Relaxed structures: amorphous SiO2/HfO2 with an oxide layer of 75% Ac and 25% Cs

Each slab has the added oxide between SiO2 below and HfO2 above. Learned potentials melted, quenched and relaxed it. DFT then relaxed only its middle, for up to 12 steps.

A slab (Ac6Cs2Hf24O106Si24), relaxed in r2SCAN:
162
Lattice="10.5 0 0 0 10.5 0 0 0 30" pbc="T T F"
O 8.038 7.598 5.195
O 9.515 9.741 5.218
O 1.297 8.131 5.281
O 1.598 0.231 5.445
O 1.614 5.299 5.398
O 8.597 4.931 5.581
O 2.584 2.646 5.695
O 6.602 9.758 5.674
Si 8.099 9.102 5.825
Si 0.568 9.525 5.778
Si 1.216 6.733 6.122
O 4.185 0.449 6.156
O 0.085 3.268 6.193
Si 1.607 3.85 6.203
Si 8.619 6.443 6.159
Si 2.69 1.112 6.278
O 10.165 6.702 6.561
Si 9.147 3.828 6.657
O 7.977 2.748 6.822
Si 5.559 10.349 6.814
O 8.351 9.051 7.437
O 0.426 9.484 7.405
O 7.773 6.522 7.532
O 2.138 6.81 7.457
O 6.371 1.012 7.561
O 2.039 4.202 7.721
O 2.243 1.185 7.847
O 9.152 0.88 8.022
Si 7.746 1.691 8.018
O 5.19 9.317 8.046
O 9.245 4.48 8.165
Si 9.56 9.828 8.193
Si 2.451 5.575 8.469
Si 8.066 5.465 8.712
O 4.051 5.562 8.715
O 6.657 4.666 8.792
Si 2.276 0.216 9.195
O 7.594 2.229 9.516
Si 4.837 8.788 9.509
O 3.254 9.444 9.469
Si 5.389 5.611 9.561
O 9.675 9.053 9.57
O 5.441 7.271 9.655
O 1.625 5.747 9.851
O 8.602 6.388 9.929
O 1.339 0.649 10.316
Si 9.207 7.802 10.519
O 5.562 9.6 10.698
Si 6.881 1.97 10.927
O 5.252 2.183 10.973
O 5.138 4.868 10.975
Si 1.413 6.461 11.334
O 0.078 7.423 11.26
O 7.981 8.517 11.279
O 7.456 0.6 11.536
Si 6.86 9.582 11.693
O 2.742 7.176 11.819
O 7.14 3.249 11.931
Si 5.484 3.577 11.912
Cs 10.22 2.467 12.328
O 1.023 5.328 12.463
O 5.906 6.922 12.582
Cs 2.487 9.86 12.945
O 6.472 9.406 13.244
O 4.794 3.638 13.323
Ac 3.995 6.049 13.729
Si 6.594 7.781 13.725
O 8.188 7.509 13.816
Si 0.535 5.564 14.046
O 0.205 7.162 14.278
O 9.777 4.66 14.36
O 0.912 0.993 14.778
Si 9.37 7.911 14.833
O 9.559 9.54 14.863
O 1.817 5.146 14.954
O 5.741 7.568 15.057
O 4.149 0.477 15.43
Ac 6.367 1.566 15.447
Si 10.091 0.496 15.517
O 8.83 1.495 15.454
O 3.088 7.378 15.669
Ac 2.55 2.225 16.056
O 8.865 7.513 16.32
O 6.748 3.736 16.478
O 3.734 4.349 16.481
O 6.847 9.954 16.5
Ac 9.05 4.617 16.619
Ac 4.558 8.959 16.663
Hf 2.495 5.98 16.883
O 0.548 3.241 17.128
O 10.375 10.467 17.079
O 0.487 6.17 17.238
Hf 8.45 9.284 17.354
O 4.855 2.129 17.751
Hf 5.302 4.13 17.774
O 4.629 6.25 17.916
O 1.951 1.427 18.613
O 2.232 7.705 18.583
O 8.484 0.193 18.808
O 6.938 5.251 18.847
O 7.413 8.196 18.75
O 2.068 4.995 18.874
Hf 0.867 3.247 19.047
O 10.104 8.575 18.957
Hf 0.372 0.045 19.222
Hf 0.483 6.667 19.172
O 9.823 4.632 19.269
Hf 5.811 7.05 19.333
O 4.662 8.911 19.34
O 10.118 1.898 19.812
O 4.612 3.816 19.789
Ac 3.957 1.423 20.026
Hf 3.046 8.267 20.329
Hf 8.185 5.046 20.421
Hf 8.33 1.222 20.528
Hf 3.217 4.97 20.542
Hf 8.551 8.574 20.488
O 9.465 6.728 20.567
O 1.99 10.019 20.574
O 4.353 6.66 20.692
O 7.476 3.109 20.84
O 2.051 3.245 20.872
O 1.752 6.642 20.924
O 7.035 6.742 20.984
O 7.074 10.16 20.993
O 9.754 10.172 20.959
O 3.065 1.411 22.59
O 8.315 1.411 22.594
O 3.062 4.911 22.592
O 8.315 4.911 22.596
O 3.065 8.411 22.588
O 8.316 8.41 22.594
O 0.536 1.411 22.782
O 5.787 1.411 22.786
O 0.535 4.912 22.786
O 5.785 4.909 22.786
O 0.536 8.412 22.785
O 5.789 8.41 22.785
Hf 1.651 3.162 23.073
Hf 6.902 3.161 23.078
Hf 1.65 6.662 23.073
Hf 6.901 6.659 23.076
Hf 1.652 10.161 23.071
Hf 6.903 10.161 23.076
Hf 4.315 1.409 24.176
Hf 9.568 1.409 24.177
Hf 4.314 4.908 24.177
Hf 9.565 4.91 24.18
Hf 4.315 8.41 24.173
Hf 9.566 8.411 24.178
O 3.019 3.163 24.548
O 3.018 6.665 24.547
O 3.02 10.164 24.546
O 0.213 3.159 24.6
O 5.462 3.16 24.603
O 8.271 3.163 24.553
O 0.212 6.661 24.601
O 5.46 6.659 24.598
O 8.269 6.662 24.552
O 0.213 10.161 24.599
O 5.462 10.159 24.599
O 8.271 10.163 24.551

A slab (Ac6Cs2Hf24O106Si24), relaxed in r2SCAN:
162
Lattice="10.5 0 0 0 10.5 0 0 0 30" pbc="T T F"
O 6.117 7.909 5.222
O 3.55 8.438 5.161
O 8.722 7.001 5.393
O 0.806 8.001 5.355
O 2.307 5.9 5.602
O 5.354 0.035 5.82
Si 2.321 7.546 5.783
Si 4.986 8.916 5.847
O 6.654 5.325 5.863
Si 7.18 6.887 5.953
O 6.625 2.439 6.224
Si 10.06 7.42 6.259
Si 6.469 0.862 6.745
O 7.717 10.283 6.689
O 0.992 3.598 6.796
Si 6.401 3.985 6.806
Si 1.484 5.181 6.85
O 0.138 6.085 7.02
O 9.618 8.591 7.311
O 4.889 4.062 7.375
O 7.299 7.582 7.439
O 2.421 7.739 7.398
O 4.834 8.659 7.454
Si 8.091 9.01 7.676
O 7.447 4.266 8.005
Si 1.266 2.675 8.131
O 2.571 5.163 8.076
O 0.709 1.144 8.243
Si 3.432 8.661 8.248
O 2.777 10.134 8.24
O 2.889 2.609 8.322
O 6.251 1.048 8.369
Si 3.678 4.028 8.442
O 7.405 9.453 9.127
Si 1.538 0.078 9.168
O 0.873 3.533 9.427
O 0.405 9.489 9.545
Si 7.745 4.153 9.608
Si 6.733 0.381 9.738
O 8.988 3.206 9.914
O 3.585 8.358 9.858
O 4.221 3.845 9.959
O 8.012 5.644 10.211
O 6.572 3.487 10.498
O 2.378 0.192 10.616
O 5.418 1.101 10.564
O 7.939 0.748 10.712
Si 10.385 3.49 10.705
O 9.757 7.524 10.746
Si 5.172 2.733 10.767
Si 0.121 8.834 11.006
Si 2.944 9.226 11.137
O 10.317 5.023 11.298
Si 9.129 6.139 11.327
O 1.591 8.453 11.637
O 0.328 2.503 11.842
Cs 5.685 6.714 11.844
O 9.866 9.917 11.97
Si 8.266 10.499 12.121
O 4.64 2.922 12.28
O 4.057 9.202 12.299
O 7.402 9.254 12.567
O 8.518 6.368 12.766
O 8.359 1.165 13.211
O 4.963 0.715 13.748
Si 4.206 2.217 13.683
Cs 1.576 5.125 13.735
Ac 0.251 1.258 13.876
Si 4.415 9.654 13.875
O 2.637 2.144 13.996
O 0.481 8.832 14.438
Ac 8.629 8.089 14.526
O 2.931 9.894 14.523
O 5.285 8.666 14.765
O 4.883 2.965 14.942
O 9.559 3.151 14.965
Ac 7.159 1.875 15.238
Si 1.722 9.201 15.391
O 9.662 5.812 15.558
O 8.939 0.388 15.79
Si 9.235 4.323 15.996
O 1.257 0.036 16.281
O 2.339 7.987 16.259
O 7.627 4.149 16.44
Ac 3.219 1.842 16.617
O 9.316 8.399 16.812
O 1.718 3.632 16.962
O 5.635 1.047 17.25
Hf 9.881 10.218 17.381
Ac 0.495 6.741 17.523
O 9.77 4.126 17.571
Ac 4.517 7.743 17.573
Hf 7.843 4.337 18.504
O 3.119 6.13 18.46
O 6.255 5.617 18.564
O 0.578 9.028 18.577
O 10.414 1.586 18.672
Hf 0.936 3.371 18.748
O 8.364 10.221 18.815
Hf 6.457 0.607 18.96
O 2.731 2.335 18.98
O 8.843 6.024 19.017
O 7.62 2.362 19.072
O 3.132 9.152 19.157
O 5.87 9.191 19.28
O 0.919 5.453 19.652
O 4.973 0.926 20.321
Hf 9.17 1.693 20.331
O 9.892 3.572 20.337
Hf 2.906 5.788 20.36
Hf 1.227 9.233 20.371
O 4.641 4.336 20.495
Hf 6.073 5.85 20.508
O 4.609 7.225 20.547
Hf 3.718 2.514 20.646
Hf 8.547 9.07 20.571
Hf 4.304 9.381 20.636
Hf 9.644 5.673 20.73
O 10.076 7.753 20.744
O 10.139 10.461 20.835
O 7.574 4.511 20.86
O 2.473 0.274 21.109
O 7.561 0.413 21.079
O 2.208 3.868 21.097
O 7.399 7.422 21.103
O 2.147 7.542 21.123
O 3.533 2.216 22.711
O 8.782 2.213 22.71
O 3.534 5.705 22.71
O 8.782 5.71 22.709
O 3.536 9.206 22.705
O 8.789 9.208 22.709
O 1.003 2.209 22.9
O 6.254 2.21 22.904
O 1.004 5.708 22.901
O 6.255 5.708 22.906
O 1.008 9.209 22.908
O 6.259 9.207 22.898
Hf 2.12 0.46 23.19
Hf 7.372 0.46 23.186
Hf 2.123 3.959 23.192
Hf 7.372 3.959 23.192
Hf 2.123 7.457 23.188
Hf 7.375 7.458 23.191
Hf 4.785 2.209 24.297
Hf 10.034 2.209 24.294
Hf 4.785 5.707 24.297
Hf 10.037 5.708 24.295
Hf 4.788 9.206 24.29
Hf 10.035 9.207 24.297
O 0.679 0.46 24.719
O 3.489 0.461 24.661
O 5.93 0.456 24.711
O 8.736 0.462 24.662
O 0.683 3.956 24.718
O 3.49 3.966 24.67
O 5.934 3.955 24.721
O 8.74 3.966 24.668
O 0.685 7.456 24.718
O 3.492 7.459 24.66
O 5.935 7.46 24.718
O 8.742 7.46 24.667

A slab (Ac6Cs2Hf24O106Si24), relaxed in r2SCAN:
162
Lattice="10.5 0 0 0 10.5 0 0 0 30" pbc="T T F"
O 10.174 3.996 5.192
O 0.719 6.55 5.26
O 10.313 9.225 5.353
O 7.575 3.194 5.494
O 9.475 1.37 5.583
O 2.319 4.42 5.571
O 6.128 1.006 5.67
O 4.923 3.544 5.845
Si 0.816 5 5.824
Si 9.132 2.937 5.901
Si 0.765 8.012 5.964
O 2.261 8.677 6.024
O 4.152 6.164 6.113
Si 10.264 0.127 6.237
Si 6.217 2.586 6.171
O 5.412 8.695 6.247
Si 3.755 4.588 6.343
O 3.888 0.28 6.423
O 1.303 0.606 6.453
Si 5.433 10.312 6.564
Si 2.505 10.096 6.826
Si 4.936 7.294 6.989
O 0.504 5.069 7.422
O 6.242 6.45 7.436
O 9.269 3.171 7.505
O 0.287 7.834 7.508
O 9.679 10.195 7.7
O 6.409 2.52 7.796
O 3.454 4.271 7.907
O 8.171 8.088 7.858
O 6.099 10.469 8.047
Si 9.75 4.507 8.29
O 4.032 7.667 8.293
Si 9.619 8.668 8.258
O 8.523 5.543 8.416
Si 7.463 6.754 8.429
O 2.544 9.824 8.418
Si 6.594 1.3 8.858
Si 3.351 8.701 9.384
Si 3.465 4.435 9.486
O 5.299 1.47 9.807
O 10.253 4.128 9.761
O 9.758 8.67 9.848
O 7.85 1.164 9.86
O 6.962 7.091 9.894
O 2.153 5.188 10.011
O 3.304 2.968 10.094
O 4.823 5.133 10.059
Cs 0.748 1.171 10.169
O 2.264 7.958 10.347
O 4.427 9.378 10.367
Si 0.821 4.757 10.834
Si 4.421 2.135 10.959
O 0.35 6.249 11.296
Si 7.016 7.085 11.496
Si 9.463 8.787 11.452
Si 7.757 0.913 11.55
Si 5.315 4.769 11.581
Si 1.417 7.446 11.641
O 5.478 3.178 11.698
O 6.346 0.127 11.833
O 8.919 10.252 11.781
O 6.716 5.534 11.945
Si 5.16 9.491 11.86
O 3.537 1.355 11.988
O 8.483 7.591 11.966
O 5.881 8.029 12.046
O 0.828 3.768 12.072
O 0.426 8.639 12.12
O 8.115 2.207 12.379
O 4.095 5.119 12.549
O 2.279 6.977 12.929
O 4.198 9.604 13.093
Ac 9.239 4.227 13.676
Si 3.217 5.829 13.707
Ac 2.097 2.139 13.798
O 1.256 10.461 14.241
O 2.4 4.723 14.527
O 10.317 2.526 14.587
O 4.18 6.741 14.595
Cs 5.929 2.409 14.912
Ac 3.083 9.058 14.982
O 7.237 5.736 15.193
O 7.561 0.262 15.417
Ac 9.896 0.343 15.629
O 10.153 5.551 15.698
O 3.404 1.005 15.757
Hf 5.534 6.423 16.196
O 8.639 8.551 16.242
O 5.355 8.471 16.298
Hf 8.658 6.619 16.494
Hf 6.861 9.655 16.865
Ac 1.76 4.847 17.038
O 4.101 5.411 16.989
O 0.942 1.985 17.21
O 1.542 9.589 17.326
Hf 2.646 0.93 17.517
O 6.181 0.969 17.507
O 6.966 6.477 17.664
O 9.641 7.038 18.303
O 3.565 2.654 18.439
O 8.858 2.93 18.57
O 1.869 6.848 18.59
Hf 0.406 8.54 18.69
O 9.838 10.413 18.721
O 4.005 10.461 18.719
O 7.29 9.229 18.896
Hf 0.004 1.998 19.017
Hf 5.434 1.724 19.096
O 6.168 3.564 19.531
O 1.123 3.691 19.466
O 1.741 1.107 19.81
Ac 7.688 6.791 19.93
Hf 8.361 10.258 20.196
Hf 2.812 3.159 20.265
Hf 7.922 3.151 20.314
Hf 2.783 6.903 20.337
O 1.56 8.685 20.334
O 6.9 1.193 20.353
Hf 3.013 10.168 20.398
O 3.564 5.027 20.664
O 9.421 1.562 20.808
O 8.878 4.864 20.807
O 4.095 8.33 20.754
O 9.249 8.531 20.78
O 4.072 1.494 20.859
O 2.76 3.212 22.463
O 8.011 3.214 22.468
O 2.751 6.698 22.466
O 8.001 6.698 22.468
O 2.758 10.202 22.465
O 8.01 10.202 22.466
O 0.034 3.204 22.658
O 5.285 3.207 22.661
O 0.028 6.7 22.663
O 5.277 6.706 22.667
O 0.035 10.199 22.655
O 5.28 10.203 22.662
Hf 4.17 1.457 22.95
Hf 9.421 1.451 22.948
Hf 4.164 4.955 22.953
Hf 9.411 4.951 22.954
Hf 9.416 8.45 22.951
Hf 4.164 8.454 22.953
Hf 1.502 3.203 24.046
Hf 1.497 6.699 24.05
Hf 1.501 10.199 24.046
Hf 6.751 10.204 24.048
Hf 6.753 3.206 24.05
Hf 6.748 6.704 24.054
O 2.792 1.455 24.414
O 8.044 1.456 24.415
O 2.788 4.952 24.424
O 8.038 4.955 24.429
O 2.789 8.451 24.421
O 8.041 8.452 24.419
O 0.353 1.449 24.473
O 5.604 1.455 24.476
O 0.347 4.95 24.48
O 5.597 4.955 24.482
O 0.349 8.452 24.478
O 5.599 8.458 24.483

A slab (Ac6Cs2Hf24O106Si24), relaxed in r2SCAN:
162
Lattice="10.5 0 0 0 10.5 0 0 0 30" pbc="T T F"
O 3.506 0.895 5.116
O 6.03 0.002 5.243
O 8.492 1.073 5.344
O 0.724 1.404 5.266
O 3.828 8.836 5.555
Si 4.524 10.298 5.779
Si 2.151 1.126 5.999
Si 9.848 1.529 6.123
O 1.508 7.546 6.116
Si 7.138 0.727 6.189
O 4.62 3.964 6.228
O 7.426 4.479 6.172
O 1.972 4.996 6.325
O 9.909 5.659 6.406
O 9.697 3.078 6.53
Si 2.565 8.672 6.599
O 1.912 10.171 6.721
O 6.497 2.115 6.759
Si 6.124 3.7 6.831
Si 0.924 6.165 6.79
O 2.488 2.455 6.895
Si 3.104 3.962 6.895
Si 8.919 4.444 6.878
O 4.598 0.019 7.417
O 9.974 0.565 7.436
O 7.571 10.186 7.372
O 3.237 8.404 8.073
Si 8.942 10.105 8.254
O 6.092 4.233 8.374
O 3.309 4.565 8.36
O 0.801 6.593 8.359
O 8.658 4.427 8.496
O 9.435 8.549 8.489
Si 4.135 9.627 8.702
Si 10.397 7.536 9.33
Si 7.362 4.032 9.37
O 3.157 0.047 9.605
O 5.38 9.078 9.583
O 8.714 0.222 9.721
O 7.475 2.504 9.847
Si 2.823 4.394 9.888
O 1.318 3.802 9.996
O 9.439 6.513 10.123
O 0.748 8.383 10.399
O 7.282 5.062 10.63
O 2.998 5.811 10.645
Si 8.474 1.504 10.672
O 3.778 3.357 10.726
O 7.262 7.728 10.93
O 9.788 2.369 11.005
Si 5.827 8.499 11.021
Si 2.901 0.464 11.146
Si 8.171 6.353 11.069
O 1.801 1.617 11.341
Si 0.798 2.913 11.284
O 4.732 7.492 11.614
O 4.376 0.836 11.717
Si 0.725 9.06 11.905
O 7.624 0.982 11.969
Si 3.788 6.228 12.001
O 2.26 9.706 11.986
O 6.093 9.665 12.123
O 5.949 2.7 12.162
Si 4.495 3.391 12.169
O 10.106 10.176 12.161
Si 5.961 0.956 12.319
O 4.81 4.987 12.445
O 0.848 3.763 12.634
O 8.599 6.238 12.607
O 0.364 7.96 13.044
O 2.854 6.508 13.227
Ac 8.349 8.893 13.309
O 3.76 2.772 13.515
O 5.768 0.976 13.972
Ac 0.72 5.761 14.041
Ac 7.09 4.859 14.055
Cs 3.947 8.992 14.159
O 6.722 7.258 14.415
Cs 0.872 1.367 14.597
Si 4.691 2.032 14.697
O 9.207 4.623 15.205
O 5.452 3.229 15.479
O 3.836 1.122 15.701
O 8.216 9.172 15.726
O 2.276 5.834 16.321
O 1 8.485 16.314
Hf 6.821 7.51 16.389
O 4.576 7.429 16.545
O 6.641 5.485 16.56
Hf 2.685 7.629 17.132
Hf 9.747 8.943 17.07
Ac 4.322 4.778 17.221
O 8.729 7.142 17.22
O 9.858 0.461 17.455
Ac 8.757 4.729 17.489
Ac 5.01 0.489 17.772
O 6.384 8.581 18.084
O 3.634 2.644 18.364
O 3.254 9.427 18.373
O 2.817 6.766 18.901
O 10.275 3.008 19.001
O 10.309 8.91 19.067
O 6.743 2.861 19.182
Hf 10.318 1.002 19.262
O 9.689 5.839 19.556
O 6.685 6.155 19.662
O 6.581 10.262 19.815
O 1.71 0.788 20.007
Hf 6.588 8.202 19.986
O 4.256 4.81 20.097
Hf 3.343 2.558 20.249
O 4.31 0.757 20.262
Hf 2.973 9.766 20.298
O 8.834 1.026 20.536
Hf 6.461 4.422 20.501
Hf 10.284 7.537 20.453
Hf 10.367 4.261 20.595
Hf 6.939 1.405 20.672
Hf 3.124 6.335 20.767
O 4.683 8.131 20.909
O 1.22 5.885 20.957
O 8.423 8.121 21.025
O 1.583 3.247 21.083
O 8.375 3.669 21.104
O 1.657 8.369 21.078
O 5.218 2.873 21.199
O 3.216 4.591 22.708
O 6.72 4.59 22.703
O 10.231 4.59 22.707
O 3.224 9.839 22.715
O 6.728 9.84 22.717
O 10.229 9.842 22.711
O 3.227 2.063 22.908
O 6.732 2.065 22.905
O 10.23 2.064 22.91
O 3.223 7.315 22.909
O 6.725 7.314 22.9
O 10.224 7.316 22.903
Hf 1.478 3.181 23.196
Hf 4.977 3.18 23.189
Hf 8.481 3.179 23.192
Hf 1.474 8.432 23.196
Hf 4.975 8.432 23.199
Hf 8.476 8.432 23.195
Hf 3.229 0.595 24.299
Hf 6.73 0.597 24.299
Hf 10.23 0.593 24.299
Hf 3.221 5.842 24.293
Hf 6.723 5.844 24.288
Hf 10.224 5.846 24.293
O 1.48 1.744 24.726
O 4.981 1.744 24.719
O 8.479 1.745 24.726
O 1.474 4.552 24.67
O 4.971 4.551 24.658
O 8.474 4.554 24.659
O 1.47 6.994 24.723
O 4.976 6.992 24.721
O 8.471 6.994 24.72
O 1.476 9.801 24.671
O 4.978 9.802 24.672
O 8.483 9.801 24.669

A slab (Ac6Cs2Hf24O106Si24), relaxed in r2SCAN:
162
Lattice="10.5 0 0 0 10.5 0 0 0 30" pbc="T T F"
O 4.682 3.587 5.203
O 3.889 1.062 5.287
O 7.399 4.626 5.315
O 5.248 6.187 5.28
O 4.439 8.883 5.377
O 2.062 2.992 5.64
O 0.279 1.008 5.719
Si 5.783 4.693 5.698
Si 3.622 2.554 5.926
O 9.86 3.636 5.891
O 9.553 6.292 6.049
O 8.658 9.953 5.976
Si 5.192 7.603 6.075
Si 4.602 10.347 6.084
Si 0.587 2.57 6.211
Si 8.778 4.847 6.215
O 6.201 0.14 6.252
O 6.732 8.081 6.352
O 0.325 8.695 6.486
Si 10.162 10.208 6.517
Si 7.301 9.563 6.754
Si 10.303 7.266 7.14
O 5.727 4.439 7.291
O 4.367 7.405 7.445
O 3.867 2.398 7.545
O 4.069 10.345 7.629
O 0.714 2.523 7.827
O 8.222 4.952 7.762
O 1.017 6.368 7.756
O 10.142 0.188 8.071
Si 6.739 4.906 8.448
O 9.318 7.638 8.384
O 7.586 9.566 8.357
Si 4.22 1.172 8.571
Si 10.347 1.604 8.838
Si 4.479 6.776 8.919
O 3.24 5.745 9.098
O 5.971 6.18 9.065
Si 1.635 5.996 9.221
O 5.685 1.366 9.342
O 8.947 2.303 9.318
Si 8.458 8.601 9.36
O 6.896 3.937 9.67
O 3.25 0.882 9.849
O 0.989 4.653 9.9
O 4.37 7.974 9.975
O 0.678 1.356 10.161
O 1.364 7.206 10.282
O 9.386 9.527 10.331
Si 8.161 3.267 10.378
O 7.613 7.718 10.432
Si 6.214 1.307 10.911
O 9.159 4.337 11.05
O 7.187 0.044 11.177
Si 0.257 4.44 11.345
Si 3.454 0.596 11.449
O 7.273 2.441 11.457
Si 4.288 8.086 11.569
Si 8.696 10.11 11.68
O 4.864 1.348 11.826
Si 0.634 1.479 11.752
Si 1.526 7.114 11.916
O 3.689 9.552 11.882
O 0.583 3.062 12.14
Si 7.339 7.628 12.06
O 2.095 0.994 12.226
O 3.185 7.028 12.176
O 9.777 0.699 12.285
O 0.761 5.665 12.296
O 5.719 7.919 12.276
O 8.271 8.908 12.695
O 0.926 8.224 12.844
O 7.801 6.377 12.873
Ac 9.673 7.17 14.523
Cs 6.93 3.677 14.558
Ac 2.955 8.726 14.834
O 3.016 0.53 14.905
Cs 1.835 4.223 15.508
O 1.297 7.098 15.593
O 9.209 5.226 15.755
O 5.751 1.636 16.309
O 8.284 0.562 16.576
Hf 4.006 0.86 16.584
O 9.711 8.542 16.562
O 4.628 9.237 16.568
O 1.962 9.478 16.917
Ac 0.096 0.704 17.077
O 3.032 2.492 17.247
Hf 0.898 7.757 17.502
Ac 7.35 8.579 17.552
Hf 9.044 4.777 17.683
Hf 7.113 1.615 17.785
O 10.369 3.156 17.79
O 7.461 3.575 17.759
O 2.765 7.018 17.899
O 7.912 6.332 18.388
Hf 3.654 8.762 18.398
O 0.002 6.244 18.513
O 3.856 0.342 18.612
O 5.377 7.751 18.844
O 6.721 10.423 18.903
O 1.395 1.155 19.116
O 8.988 1.212 19.111
Hf 3.296 2.514 19.233
O 5.484 2.139 19.302
O 1.647 8.854 19.438
O 4.097 4.286 19.627
O 8.969 8.663 19.669
Hf 10.334 2.695 19.791
O 9.124 4.353 19.947
O 1.624 3.437 20.106
Ac 2.095 5.774 20.165
Hf 9.01 6.647 20.171
Hf 5.417 0.412 20.478
Ac 6.291 4.113 20.502
O 4.035 9.292 20.536
Hf 1.928 10.442 20.619
Hf 8.52 10.397 20.669
Hf 5.485 7.809 20.822
O 3.525 1.314 21.076
O 7.129 6.54 21.115
O 6.777 9.348 21.102
O 0.036 0.931 21.187
O 7.144 1.428 21.22
O 0.117 6.708 21.251
O 3.936 6.677 21.28
O 1.898 10.48 22.848
O 8.893 10.482 22.848
O 1.888 5.23 22.851
O 5.387 5.23 22.851
O 8.882 5.232 22.854
O 5.399 10.48 22.852
O 1.89 2.509 23.041
O 5.392 2.508 23.048
O 8.89 2.512 23.045
O 1.892 7.759 23.045
O 5.394 7.759 23.047
O 8.893 7.76 23.046
Hf 0.14 1.397 23.327
Hf 3.641 1.395 23.331
Hf 7.142 1.395 23.334
Hf 0.141 6.646 23.334
Hf 3.641 6.646 23.332
Hf 7.141 6.644 23.335
Hf 1.888 3.981 24.434
Hf 5.388 3.983 24.437
Hf 8.888 3.982 24.438
Hf 1.895 9.233 24.433
Hf 5.396 9.233 24.438
Hf 8.895 9.233 24.435
O 0.144 0.028 24.8
O 3.646 0.031 24.809
O 7.147 0.029 24.811
O 0.133 5.277 24.808
O 3.637 5.28 24.809
O 7.131 5.277 24.812
O 0.14 2.834 24.858
O 3.636 2.838 24.857
O 7.139 2.835 24.862
O 0.145 8.087 24.861
O 3.643 8.089 24.857
O 7.145 8.085 24.863

A slab (Ac6Cs2Hf24O106Si24), relaxed in r2SCAN:
162
Lattice="10.5 0 0 0 10.5 0 0 0 30" pbc="T T F"
O 6.951 3.549 5.249
O 6.337 0.711 5.319
O 4.456 2.57 5.62
O 8.089 6.135 5.575
O 9.718 8.455 5.632
Si 6.037 2.273 5.761
O 7.079 8.586 5.801
O 1.895 8.942 5.783
O 0.237 0.528 5.926
Si 7.242 4.876 6.222
Si 8.378 7.651 6.167
Si 0.393 9.435 6.225
Si 6.135 9.835 6.241
O 2.039 2.406 6.256
O 3.613 6.975 6.311
O 4.548 9.423 6.291
O 5.799 5.492 6.615
Si 3.227 8.515 6.638
O 9.952 2.892 6.747
Si 0.662 1.818 6.832
Si 3.451 2.865 6.875
O 3.433 4.455 7.158
Si 4.321 5.8 7.181
O 6.229 2.314 7.358
O 8.01 4.345 7.566
O 6.647 10.227 7.738
O 8.595 7.397 7.754
O 0.296 9.447 7.838
Si 8.977 3.139 8.03
O 2.76 8.645 8.212
O 3.767 2.085 8.293
Si 6.831 1.205 8.359
O 0.946 1.65 8.443
O 8.358 1.677 8.461
O 4.397 6.359 8.678
Si 1.286 8.733 8.9
O 0.512 7.299 9.076
Si 9.329 7.477 9.205
O 9.231 3.815 9.503
O 6.742 5.31 9.486
O 5.957 1.47 9.661
Si 4.552 2.341 9.715
Si 0.702 0.879 9.915
O 4.627 3.934 9.85
Si 5.164 5.471 9.921
O 8.639 8.746 9.896
O 1.55 9.925 9.998
Si 8.175 4.916 10.129
O 9.016 6.276 10.227
O 9.759 0.37 10.371
Cs 5.101 8.973 10.405
O 1.105 1.989 11.02
O 4.006 1.706 11.095
Si 8.982 9.7 11.219
O 4.98 6.147 11.329
O 7.842 4.575 11.684
O 7.59 10.363 11.751
O 9.129 2.363 11.915
Si 0.216 2.557 12.283
O 6.313 2.589 12.262
O 9.699 8.821 12.325
Si 4.863 1.779 12.538
Si 7.84 3.132 12.506
O 0.571 4.096 12.637
O 5.28 0.238 12.884
Si 6.816 10.14 13.217
Cs 2.122 9.559 13.271
Ac 8.379 6.704 13.37
O 6.806 8.579 13.498
O 0.546 1.622 13.564
O 3.979 2.592 13.557
Ac 4.733 4.979 13.692
O 8.119 3.517 14.01
Si 0.95 4.891 14.074
O 2.396 5.58 14.057
O 7.431 0.557 14.395
O 10.319 5.965 14.423
O 6.76 5.885 14.913
Si 0.523 2.056 15.165
O 0.986 3.639 15.189
O 5.807 3.257 15.499
Hf 7.539 2.316 15.551
O 9.563 1.721 15.736
O 1.679 1.257 15.927
O 1.627 8.918 15.946
O 4.31 5.283 16.027
Ac 9.014 9.766 16.513
Ac 3.517 2.882 16.586
Hf 6.339 5.142 16.743
O 4.006 0.436 16.758
Ac 2.658 6.821 16.873
O 6.819 8.681 17.069
O 7.071 0.912 17.172
O 7.784 3.49 17.204
Hf 2.083 10.127 17.387
Hf 5.508 10.03 17.727
O 0.167 0.332 17.921
O 7.928 5.935 17.9
O 1.99 4.746 18.019
O 3.799 8.798 18.104
O 5.427 3.753 18.17
O 5.423 6.368 18.217
O 1.279 8.329 18.502
Hf 6.968 2.362 18.69
O 8.888 8.927 18.707
O 2.267 1.398 18.931
Hf 7.296 7.55 18.888
O 5.338 1.148 19.165
O 8.853 2.096 19.414
Hf 0.216 1.331 19.631
O 5.971 9.099 19.584
Hf 5.167 4.98 19.828
Ac 9.031 4.726 19.939
Hf 2.067 4.836 19.934
Hf 10.392 8.275 19.901
O 3.517 6.293 20.05
Hf 4.23 8.261 20.073
O 3.639 3.529 20.237
O 8.785 6.991 20.212
Hf 3.732 1.408 20.282
O 0.814 3.24 20.442
O 6.617 3.496 20.436
O 0.854 6.411 20.478
O 6.209 6.601 20.557
O 3.453 9.987 20.605
O 0.581 10.121 20.567
O 4.927 1.388 22.149
O 10.178 1.387 22.142
O 4.928 4.887 22.149
O 10.178 4.888 22.143
O 4.928 8.386 22.148
O 10.179 8.387 22.144
O 2.205 1.382 22.344
O 7.454 1.383 22.344
O 2.206 4.883 22.342
O 7.454 4.883 22.343
O 2.207 8.383 22.34
O 7.456 8.382 22.344
Hf 1.093 3.132 22.627
Hf 6.342 3.133 22.633
Hf 1.093 6.632 22.626
Hf 6.342 6.633 22.633
Hf 1.094 10.132 22.628
Hf 6.343 10.131 22.633
Hf 3.678 1.381 23.733
Hf 8.931 1.382 23.728
Hf 3.678 4.882 23.733
Hf 8.93 4.882 23.729
Hf 3.678 8.381 23.731
Hf 8.931 8.381 23.73
O 4.974 3.134 24.107
O 10.225 3.134 24.099
O 4.974 6.635 24.106
O 10.226 6.635 24.101
O 4.974 10.134 24.105
O 10.225 10.136 24.1
O 2.533 3.133 24.155
O 7.785 3.133 24.155
O 2.532 6.632 24.154
O 7.785 6.631 24.157
O 2.533 10.132 24.155
O 7.785 10.132 24.156
